Relaxed structures: Fm-3m SrCl2(111) on P63/mmc BN(0001)

1 cell of SrCl2(111) on 4 of BN(0001), with [01-1] along [11-20]; the film is strained by +1.7% and +1.7% in the plane and −1.8% along its normal. The learned potential PET-MAD placed the film on the substrate, for up to three pairs of terminations. DFT then relaxed up to 6 Å on each side of the interface, with the rest of the substrate held and the rest of the film rigid, and the same atoms of each slab alone.

The interface (24 B, 10 Cl, 24 N and 5 Sr atoms), relaxed in r2SCAN+rVV10:
63
Lattice="5.0046 0 0 -2.5023 4.3341 0 0 0 51.2" pbc="T T F"
N 1.268 0.723 6.839
N 3.77 0.723 6.839
B 0.017 1.445 6.839
B 2.519 1.445 6.839
N 0.016 2.89 6.839
N 2.519 2.89 6.839
B -1.234 3.612 6.839
B 1.268 3.612 6.839
B 1.242 0.713 10.162
B 3.744 0.713 10.162
N -0.01 1.436 10.162
N 2.493 1.436 10.162
B -0.01 2.88 10.162
B 2.493 2.88 10.162
N -1.261 3.603 10.162
N 1.241 3.603 10.162
N 1.251 0.722 13.531
N 3.753 0.722 13.531
B 0 1.445 13.531
B 2.502 1.445 13.531
N 0 2.889 13.531
N 2.502 2.889 13.531
B -1.251 3.612 13.531
B 1.251 3.612 13.531
B 1.251 0.722 16.766
B 3.753 0.722 16.766
N 0 1.445 16.766
N 2.502 1.445 16.766
B 0 2.889 16.766
B 2.502 2.889 16.766
N -1.251 3.612 16.766
N 1.251 3.612 16.766
N 1.253 0.719 20.112
N 3.755 0.719 20.112
B 0.001 1.441 20.113
B 2.504 1.441 20.112
N 0.001 2.886 20.112
N 2.504 2.886 20.114
B -1.25 3.608 20.112
B 1.252 3.608 20.112
B 1.232 0.709 23.434
B 3.74 0.708 23.428
N -0.017 1.429 23.382
B -0.017 2.871 23.434
B 2.485 2.874 23.443
N 2.486 1.429 23.451
N -1.269 3.596 23.461
N 1.234 3.596 23.45
Cl 0.248 1.562 26.624
Sr 2.748 3.006 27.598
Cl 2.748 0.117 28.54
Cl 2.748 3.005 30.548
Sr 2.748 0.115 31.499
Cl 0.246 1.56 32.464
Cl 2.748 0.115 34.481
Sr 0.246 1.56 35.446
Cl 2.748 3.005 36.41
Cl 0.245 1.56 38.428
Sr 2.748 3.005 39.392
Cl 2.748 0.115 40.348
Cl 2.747 2.998 42.356
Sr 2.75 0.104 43.309
Cl 0.244 1.556 44.362

The strained slab of Fm-3m SrCl2(111) alone (10 Cl and 5 Sr atoms), relaxed in r2SCAN+rVV10:
15
Lattice="5.0046 0 0 -2.5023 4.3341 0 0 0 32" pbc="T T F"
Cl 0.243 1.557 7.084
Sr 2.744 3.001 8.137
Cl 2.744 0.112 9.089
Cl 2.747 3.002 11.098
Sr 2.747 0.113 12.053
Cl 0.245 1.557 13.018
Cl 2.747 0.112 15.035
Sr 0.245 1.557 16
Cl 2.747 3.002 16.964
Cl 0.244 1.557 18.982
Sr 2.747 3.002 19.946
Cl 2.747 0.112 20.902
Cl 2.746 2.995 22.91
Sr 2.748 0.102 23.863
Cl 0.243 1.554 24.916
